Relaxed structures from a DFT study of an adlayer of atomic Hf on Hf/N-terminated HfN(100)

They can include metastable forms and reference structures, such as a clean host or a free molecule. Learned potentials proposed many of the starting structures, and made any amorphous part.

A slab (Hf49N40, net moment 3.1 μB), relaxed in rev-vdW-DF2 with the first 40 atoms held:
89
Lattice="10.1277 0 0 0 10.1277 0 0 0 22.5" pbc="T T F"
N 0.01 0 6
Hf 5.074 0 6
N 3.048 1.013 6
Hf 8.112 1.013 6
Hf 1.023 2.026 6
N 6.087 2.026 6
Hf 4.061 3.038 6
N 9.125 3.038 6
N 2.035 4.051 6
Hf 7.099 4.051 6
Hf 0.01 5.064 6
N 5.074 5.064 6
Hf 3.048 6.077 6
N 8.112 6.077 6
N 1.023 7.089 6
Hf 6.087 7.089 6
N 4.061 8.102 6
Hf 9.125 8.102 6
Hf 2.035 9.115 6
N 7.099 9.115 6
Hf 0.01 0 8.265
N 5.074 0 8.265
Hf 3.048 1.013 8.265
N 8.112 1.013 8.265
N 1.023 2.026 8.265
Hf 6.087 2.026 8.265
N 4.061 3.038 8.265
Hf 9.125 3.038 8.265
Hf 2.035 4.051 8.265
N 7.099 4.051 8.265
N 0.01 5.064 8.265
Hf 5.074 5.064 8.265
N 3.048 6.077 8.265
Hf 8.112 6.077 8.265
Hf 1.023 7.089 8.265
N 6.087 7.089 8.265
Hf 4.061 8.102 8.265
N 9.125 8.102 8.265
N 2.035 9.115 8.265
Hf 7.099 9.115 8.265
N 3.055 1.01 10.55
N 6.087 2.026 10.546
N 9.118 3.041 10.55
N 2.038 4.058 10.55
N 1.023 7.089 10.546
Hf 6.087 7.089 10.516
N 0.007 10.121 10.55
Hf 8.116 1.009 10.552
Hf 1.023 2.026 10.553
Hf 4.057 3.042 10.552
Hf 7.096 4.06 10.569
Hf 0.006 5.06 10.552
N 5.076 5.07 10.583
Hf 3.057 6.08 10.569
N 8.106 6.078 10.583
N 4.067 8.101 10.583
Hf 9.116 8.099 10.569
Hf 2.039 9.119 10.552
N 7.098 9.109 10.583
Hf 5.077 10.119 10.569
N 8.115 0.999 12.722
N 1.023 2.026 12.722
N 4.058 3.052 12.722
N 10.124 5.061 12.722
N 6.087 7.089 12.704
N 2.049 9.118 12.722
Hf 3.051 1.015 12.838
Hf 6.087 2.026 12.831
Hf 9.122 3.036 12.838
Hf 2.034 4.054 12.838
N 7.09 4.064 12.762
N 3.061 6.086 12.762
Hf 1.023 7.089 12.831
N 9.113 8.093 12.762
Hf 0.012 10.125 12.838
N 5.083 10.115 12.762
Hf 5.083 5.089 12.889
Hf 8.087 6.086 12.889
Hf 4.086 8.093 12.889
Hf 7.09 9.09 12.889
Hf 5.049 0.124 14.992
Hf 8.123 1.045 14.952
Hf 1.023 2.026 14.965
Hf 4.05 3.006 14.952
Hf 7.125 3.927 14.992
Hf 0.042 5.053 14.952
Hf 2.925 6.052 14.992
Hf 9.249 8.127 14.992
Hf 2.003 9.126 14.952

A slab (Hf49N40, net moment 1.3 μB), relaxed in rev-vdW-DF2 with the first 40 atoms held:
89
Lattice="10.1277 0 0 0 10.1277 0 0 0 22.5" pbc="T T F"
N 0.01 0 6
Hf 5.074 0 6
N 3.048 1.013 6
Hf 8.112 1.013 6
Hf 1.023 2.026 6
N 6.087 2.026 6
Hf 4.061 3.038 6
N 9.125 3.038 6
N 2.035 4.051 6
Hf 7.099 4.051 6
Hf 0.01 5.064 6
N 5.074 5.064 6
Hf 3.048 6.077 6
N 8.112 6.077 6
N 1.023 7.089 6
Hf 6.087 7.089 6
N 4.061 8.102 6
Hf 9.125 8.102 6
Hf 2.035 9.115 6
N 7.099 9.115 6
Hf 0.01 0 8.265
N 5.074 0 8.265
Hf 3.048 1.013 8.265
N 8.112 1.013 8.265
N 1.023 2.026 8.265
Hf 6.087 2.026 8.265
N 4.061 3.038 8.265
Hf 9.125 3.038 8.265
Hf 2.035 4.051 8.265
N 7.099 4.051 8.265
N 0.01 5.064 8.265
Hf 5.074 5.064 8.265
N 3.048 6.077 8.265
Hf 8.112 6.077 8.265
Hf 1.023 7.089 8.265
N 6.087 7.089 8.265
Hf 4.061 8.102 8.265
N 9.125 8.102 8.265
N 2.035 9.115 8.265
Hf 7.099 9.115 8.265
N 9.124 3.037 10.541
N 2.038 4.049 10.53
N 5.074 5.066 10.546
Hf 9.13 8.101 10.503
Hf 2.033 9.116 10.499
N 0.004 0.003 10.579
Hf 5.073 0.01 10.581
N 3.046 1.005 10.575
Hf 8.097 1.018 10.573
Hf 1.026 2.022 10.553
N 6.087 2.018 10.581
Hf 4.076 3.026 10.563
Hf 7.093 4.042 10.565
Hf 0.003 5.073 10.555
Hf 3.049 6.078 10.552
N 8.114 6.08 10.572
N 1.025 7.093 10.579
Hf 6.097 7.085 10.562
N 4.062 8.108 10.562
N 7.102 9.117 10.569
N 1.023 2.007 12.741
N 4.069 3.025 12.744
N 0.014 5.091 12.742
N 3.032 6.081 12.732
N 6.106 7.091 12.745
N 9.161 8.117 12.729
N 2.004 9.105 12.72
N 5.064 0.002 12.78
N 8.104 1.006 12.774
Hf 9.137 3.037 12.817
N 7.1 4.043 12.751
Hf 2.028 4.057 12.791
Hf 5.076 5.079 12.822
Hf 1.019 7.124 12.842
Hf 4.028 8.091 12.842
Hf 7.132 9.089 12.844
Hf 0.024 10.104 12.824
Hf 3.008 0.978 12.852
Hf 8.145 6.109 12.863
Hf 6.079 2.021 12.971
Hf 3.102 6.042 14.947
Hf 8.192 0.963 15.011
Hf 0.991 2.138 14.951
Hf 3.893 3.158 14.971
Hf 7.207 4.147 14.983
Hf 0.093 4.956 14.954
Hf 6.044 7.072 14.953
Hf 5.021 9.959 14.992
Hf 6.051 2.033 16.323

A slab (Hf50N40, net moment 6.1 μB), relaxed in rev-vdW-DF2 with the first 40 atoms held:
90
Lattice="10.1277 0 0 0 10.1277 0 0 0 22.5" pbc="T T F"
N 0.01 0 6
Hf 5.074 0 6
N 3.048 1.013 6
Hf 8.112 1.013 6
Hf 1.023 2.026 6
N 6.087 2.026 6
Hf 4.061 3.038 6
N 9.125 3.038 6
N 2.035 4.051 6
Hf 7.099 4.051 6
Hf 0.01 5.064 6
N 5.074 5.064 6
Hf 3.048 6.077 6
N 8.112 6.077 6
N 1.023 7.089 6
Hf 6.087 7.089 6
N 4.061 8.102 6
Hf 9.125 8.102 6
Hf 2.035 9.115 6
N 7.099 9.115 6
Hf 0.01 0 8.265
N 5.074 0 8.265
Hf 3.048 1.013 8.265
N 8.112 1.013 8.265
N 1.023 2.026 8.265
Hf 6.087 2.026 8.265
N 4.061 3.038 8.265
Hf 9.125 3.038 8.265
Hf 2.035 4.051 8.265
N 7.099 4.051 8.265
N 0.01 5.064 8.265
Hf 5.074 5.064 8.265
N 3.048 6.077 8.265
Hf 8.112 6.077 8.265
Hf 1.023 7.089 8.265
N 6.087 7.089 8.265
Hf 4.061 8.102 8.265
N 9.125 8.102 8.265
N 2.035 9.115 8.265
Hf 7.099 9.115 8.265
N 0.01 0 10.566
Hf 5.074 0 10.551
N 3.048 1.013 10.566
Hf 8.112 1.013 10.551
Hf 1.023 2.025 10.551
N 6.087 2.025 10.566
Hf 4.061 3.038 10.551
N 9.125 3.038 10.566
N 2.035 4.051 10.566
Hf 7.099 4.051 10.551
Hf 0.01 5.064 10.551
N 5.074 5.064 10.566
Hf 3.048 6.077 10.551
N 8.112 6.077 10.566
N 1.023 7.089 10.566
Hf 6.087 7.089 10.552
N 4.061 8.102 10.566
Hf 9.125 8.102 10.552
Hf 2.035 9.115 10.551
N 7.099 9.115 10.566
N 5.074 0 12.727
N 8.112 1.013 12.727
N 1.022 2.025 12.727
N 4.061 3.038 12.727
N 7.099 4.051 12.728
N 0.01 5.064 12.727
N 3.048 6.077 12.728
N 6.087 7.09 12.728
N 9.125 8.102 12.728
N 2.035 9.115 12.727
Hf 0.01 0 12.868
Hf 3.048 1.013 12.868
Hf 6.086 2.026 12.868
Hf 9.125 3.038 12.868
Hf 2.035 4.051 12.868
Hf 5.073 5.064 12.868
Hf 8.112 6.077 12.868
Hf 1.023 7.089 12.868
Hf 4.061 8.102 12.868
Hf 7.099 9.115 12.868
Hf 5.073 0 14.982
Hf 8.112 1.012 14.982
Hf 1.022 2.025 14.982
Hf 4.061 3.038 14.982
Hf 7.099 4.051 14.982
Hf 0.01 5.064 14.982
Hf 3.048 6.076 14.982
Hf 6.087 7.089 14.981
Hf 9.124 8.102 14.982
Hf 2.035 9.114 14.982

A slab (Hf50N40, net moment 1.8 μB), relaxed in rev-vdW-DF2 with the first 40 atoms held:
90
Lattice="10.1277 0 0 0 10.1277 0 0 0 22.5" pbc="T T F"
N 0.01 0 6
Hf 5.074 0 6
N 3.048 1.013 6
Hf 8.112 1.013 6
Hf 1.023 2.026 6
N 6.087 2.026 6
Hf 4.061 3.038 6
N 9.125 3.038 6
N 2.035 4.051 6
Hf 7.099 4.051 6
Hf 0.01 5.064 6
N 5.074 5.064 6
Hf 3.048 6.077 6
N 8.112 6.077 6
N 1.023 7.089 6
Hf 6.087 7.089 6
N 4.061 8.102 6
Hf 9.125 8.102 6
Hf 2.035 9.115 6
N 7.099 9.115 6
Hf 0.01 0 8.265
N 5.074 0 8.265
Hf 3.048 1.013 8.265
N 8.112 1.013 8.265
N 1.023 2.026 8.265
Hf 6.087 2.026 8.265
N 4.061 3.038 8.265
Hf 9.125 3.038 8.265
Hf 2.035 4.051 8.265
N 7.099 4.051 8.265
N 0.01 5.064 8.265
Hf 5.074 5.064 8.265
N 3.048 6.077 8.265
Hf 8.112 6.077 8.265
Hf 1.023 7.089 8.265
N 6.087 7.089 8.265
Hf 4.061 8.102 8.265
N 9.125 8.102 8.265
N 2.035 9.115 8.265
Hf 7.099 9.115 8.265
Hf 5.074 0.005 10.545
N 3.05 1.012 10.545
Hf 1.028 2.022 10.542
N 9.119 3.043 10.543
Hf 9.124 8.104 10.503
Hf 8.113 1.006 10.554
N 6.09 2.027 10.557
Hf 4.068 3.054 10.562
N 2.035 4.056 10.556
Hf 7.081 4.058 10.559
Hf 0.012 5.072 10.559
N 5.078 5.069 10.588
Hf 3.062 6.067 10.563
N 8.112 6.079 10.577
N 1.024 7.087 10.578
Hf 6.086 7.079 10.575
N 4.061 8.099 10.554
Hf 2.027 9.11 10.561
N 7.1 9.108 10.569
N 0.008 10.124 10.567
N 5.082 0.003 12.713
N 8.122 1 12.74
N 1.022 2.011 12.709
N 4.062 3.05 12.748
N 7.088 4.06 12.746
N 9.121 8.101 12.682
Hf 3.042 1.006 12.819
Hf 6.094 2.016 12.839
Hf 9.136 3.031 12.816
Hf 2.019 4.053 12.839
N 0.006 5.081 12.752
N 3.059 6.075 12.753
N 6.097 7.083 12.779
Hf 4.061 8.115 12.84
N 2.015 9.115 12.754
Hf 8.138 6.099 12.857
Hf 0.992 7.111 12.875
Hf 7.126 9.115 12.856
Hf 10.12 10.101 12.866
Hf 5.078 5.064 12.997
Hf 5.043 0.002 14.944
Hf 0.981 2.045 14.945
Hf 8.11 1.048 14.975
Hf 3.953 2.889 15.001
Hf 7.253 3.941 14.991
Hf 0.029 4.978 14.979
Hf 2.949 6.172 15.002
Hf 6.148 7.231 15.025
Hf 2.118 9.195 14.986
Hf 5.079 5.047 16.33

A slab (Hf51N40, net moment 3.7 μB), relaxed in rev-vdW-DF2 with the first 40 atoms held:
91
Lattice="10.1277 0 0 0 10.1277 0 0 0 22.5" pbc="T T F"
N 0.01 0 6
Hf 5.074 0 6
N 3.048 1.013 6
Hf 8.112 1.013 6
Hf 1.023 2.026 6
N 6.087 2.026 6
Hf 4.061 3.038 6
N 9.125 3.038 6
N 2.035 4.051 6
Hf 7.099 4.051 6
Hf 0.01 5.064 6
N 5.074 5.064 6
Hf 3.048 6.077 6
N 8.112 6.077 6
N 1.023 7.089 6
Hf 6.087 7.089 6
N 4.061 8.102 6
Hf 9.125 8.102 6
Hf 2.035 9.115 6
N 7.099 9.115 6
Hf 0.01 0 8.265
N 5.074 0 8.265
Hf 3.048 1.013 8.265
N 8.112 1.013 8.265
N 1.023 2.026 8.265
Hf 6.087 2.026 8.265
N 4.061 3.038 8.265
Hf 9.125 3.038 8.265
Hf 2.035 4.051 8.265
N 7.099 4.051 8.265
N 0.01 5.064 8.265
Hf 5.074 5.064 8.265
N 3.048 6.077 8.265
Hf 8.112 6.077 8.265
Hf 1.023 7.089 8.265
N 6.087 7.089 8.265
Hf 4.061 8.102 8.265
N 9.125 8.102 8.265
N 2.035 9.115 8.265
Hf 7.099 9.115 8.265
Hf 5.072 0.002 10.542
Hf 8.114 1.014 10.543
Hf 7.099 4.051 10.547
Hf 6.085 7.088 10.543
Hf 9.127 8.101 10.542
Hf 2.035 9.115 10.547
N 7.099 9.115 10.55
N 0.014 0.006 10.559
N 3.046 1.017 10.567
Hf 1.029 2.04 10.559
N 6.08 2.03 10.559
Hf 4.047 3.045 10.559
N 9.129 3.041 10.567
N 2.035 4.051 10.597
Hf 0.024 5.057 10.559
N 5.07 5.062 10.568
Hf 3.042 6.062 10.559
N 8.119 6.073 10.559
N 1.025 7.085 10.567
N 4.057 8.096 10.559
N 8.109 1.01 12.714
N 7.099 4.051 12.72
N 6.089 7.092 12.714
N 9.122 8.105 12.714
N 2.035 9.115 12.72
N 5.076 10.125 12.714
N 1.024 2.038 12.752
Hf 6.092 2.019 12.849
N 4.048 3.04 12.752
N 0.023 5.063 12.752
N 3.047 6.064 12.752
Hf 8.106 6.084 12.849
Hf 4.068 8.108 12.849
Hf 7.099 9.115 12.841
Hf 0.003 10.122 12.849
Hf 3.05 1.002 12.861
Hf 9.114 3.036 12.862
Hf 5.085 5.066 12.862
Hf 1.02 7.1 12.861
Hf 2.035 4.051 13.028
Hf 8.066 0.994 14.969
Hf 0.929 1.878 15.02
Hf 4.208 2.944 15.021
Hf 7.099 4.051 14.967
Hf 9.991 5.158 15.021
Hf 3.142 6.224 15.021
Hf 6.133 7.109 14.969
Hf 9.106 8.149 14.969
Hf 2.036 9.115 14.967
Hf 5.093 10.081 14.969
Hf 2.035 4.051 16.34

A slab (Hf51N40), relaxed in rev-vdW-DF2 with the first 40 atoms held:
91
Lattice="10.1277 0 0 0 10.1277 0 0 0 22.5" pbc="T T F"
N 0.01 0 6
Hf 5.074 0 6
N 3.048 1.013 6
Hf 8.112 1.013 6
Hf 1.023 2.026 6
N 6.087 2.026 6
Hf 4.061 3.038 6
N 9.125 3.038 6
N 2.035 4.051 6
Hf 7.099 4.051 6
Hf 0.01 5.064 6
N 5.074 5.064 6
Hf 3.048 6.077 6
N 8.112 6.077 6
N 1.023 7.089 6
Hf 6.087 7.089 6
N 4.061 8.102 6
Hf 9.125 8.102 6
Hf 2.035 9.115 6
N 7.099 9.115 6
Hf 0.01 0 8.265
N 5.074 0 8.265
Hf 3.048 1.013 8.265
N 8.112 1.013 8.265
N 1.023 2.026 8.265
Hf 6.087 2.026 8.265
N 4.061 3.038 8.265
Hf 9.125 3.038 8.265
Hf 2.035 4.051 8.265
N 7.099 4.051 8.265
N 0.01 5.064 8.265
Hf 5.074 5.064 8.265
N 3.048 6.077 8.265
Hf 8.112 6.077 8.265
Hf 1.023 7.089 8.265
N 6.087 7.089 8.265
Hf 4.061 8.102 8.265
N 9.125 8.102 8.265
N 2.035 9.115 8.265
Hf 7.099 9.115 8.265
N 9.13 3.038 10.545
Hf 7.095 4.027 10.547
Hf 0.011 5.068 10.548
N 5.071 5.059 10.549
Hf 3.042 6.079 10.492
N 8.11 6.073 10.527
Hf 6.086 7.095 10.546
Hf 9.133 8.114 10.541
N 7.089 9.117 10.546
N 0.016 0.004 10.551
Hf 5.073 0.017 10.576
N 3.051 1.011 10.593
Hf 8.1 1.016 10.565
Hf 1.026 2.017 10.557
N 6.078 2.025 10.591
Hf 4.063 3.022 10.573
N 2.039 4.047 10.554
N 1.028 7.093 10.561
N 4.062 8.108 10.572
Hf 2.044 9.122 10.576
N 8.098 1.011 12.743
N 1.029 2.031 12.74
N 7.088 4.04 12.726
N 0.011 5.076 12.738
N 3.049 6.078 12.688
N 6.085 7.071 12.738
N 9.143 8.106 12.719
Hf 0.015 0.001 12.831
Hf 9.122 3.045 12.816
N 4.058 3.059 12.807
Hf 2.011 4.092 12.802
Hf 5.068 5.096 12.782
Hf 8.124 6.079 12.793
Hf 1.046 7.071 12.85
Hf 4.044 8.048 12.839
N 2.048 9.108 12.784
Hf 7.112 9.089 12.814
N 5.069 10.126 12.791
Hf 3.048 1.029 12.975
Hf 6.078 2.033 12.966
Hf 9.073 8.062 14.944
Hf 8.165 0.989 15.001
Hf 0.945 2.053 14.99
Hf 3.915 3.471 15.027
Hf 7.202 4.122 14.976
Hf 10.083 5.089 14.969
Hf 6.192 7.009 14.964
Hf 1.937 9.123 15.04
Hf 5.187 9.836 15.029
Hf 3.208 1.155 16.475
Hf 5.903 2.045 16.472

A slab (Hf53N40), relaxed in rev-vdW-DF2 with the first 40 atoms held:
93
Lattice="10.1277 0 0 0 10.1277 0 0 0 22.5" pbc="T T F"
N 0.01 0 6
Hf 5.074 0 6
N 3.048 1.013 6
Hf 8.112 1.013 6
Hf 1.023 2.026 6
N 6.087 2.026 6
Hf 4.061 3.038 6
N 9.125 3.038 6
N 2.035 4.051 6
Hf 7.099 4.051 6
Hf 0.01 5.064 6
N 5.074 5.064 6
Hf 3.048 6.077 6
N 8.112 6.077 6
N 1.023 7.089 6
Hf 6.087 7.089 6
N 4.061 8.102 6
Hf 9.125 8.102 6
Hf 2.035 9.115 6
N 7.099 9.115 6
Hf 0.01 0 8.265
N 5.074 0 8.265
Hf 3.048 1.013 8.265
N 8.112 1.013 8.265
N 1.023 2.026 8.265
Hf 6.087 2.026 8.265
N 4.061 3.038 8.265
Hf 9.125 3.038 8.265
Hf 2.035 4.051 8.265
N 7.099 4.051 8.265
N 0.01 5.064 8.265
Hf 5.074 5.064 8.265
N 3.048 6.077 8.265
Hf 8.112 6.077 8.265
Hf 1.023 7.089 8.265
N 6.087 7.089 8.265
Hf 4.061 8.102 8.265
N 9.125 8.102 8.265
N 2.035 9.115 8.265
Hf 7.099 9.115 8.265
Hf 8.126 1.007 10.543
N 6.085 2.016 10.542
N 9.14 3.04 10.539
N 2.036 4.051 10.549
Hf 7.099 4.051 10.532
N 5.058 5.062 10.539
N 8.114 6.087 10.542
Hf 6.072 7.096 10.543
Hf 2.036 9.115 10.529
N 7.099 9.115 10.545
Hf 5.047 -0.001 10.563
N 3.043 0.999 10.601
Hf 1.043 2.007 10.559
Hf 4.052 3.014 10.552
Hf 0.019 5.088 10.552
Hf 3.028 6.095 10.559
N 1.028 7.103 10.6
N 4.053 8.106 10.587
Hf 9.152 8.103 10.563
N 0.019 10.124 10.587
N 8.148 1.006 12.732
N 4.054 2.988 12.725
N 7.099 4.051 12.713
N 0.017 5.114 12.725
N 6.051 7.096 12.732
N 2.036 9.115 12.711
N 5.071 0.002 12.776
N 1.046 2.032 12.774
Hf 6.111 2.025 12.795
Hf 9.108 3.046 12.785
Hf 2.035 4.051 12.784
Hf 5.091 5.057 12.785
N 3.025 6.07 12.774
Hf 8.088 6.077 12.795
N 9.128 8.101 12.776
Hf 7.099 9.115 12.785
Hf 0.033 0.003 12.919
Hf 4.039 8.099 12.92
Hf 3.023 0.934 13.113
Hf 1.048 7.168 13.112
Hf 5.402 0.083 15.043
Hf 8.22 1.065 15.01
Hf 0.933 2.342 15.047
Hf 4.207 3.064 14.971
Hf 7.099 4.051 14.962
Hf 9.991 5.038 14.972
Hf 3.139 5.76 15.047
Hf 5.979 7.038 15.01
Hf 8.798 8.019 15.042
Hf 3.473 8.393 16.11
Hf 0.601 9.836 16.108
Hf 3.055 1.005 16.439
Hf 1.017 7.097 16.44
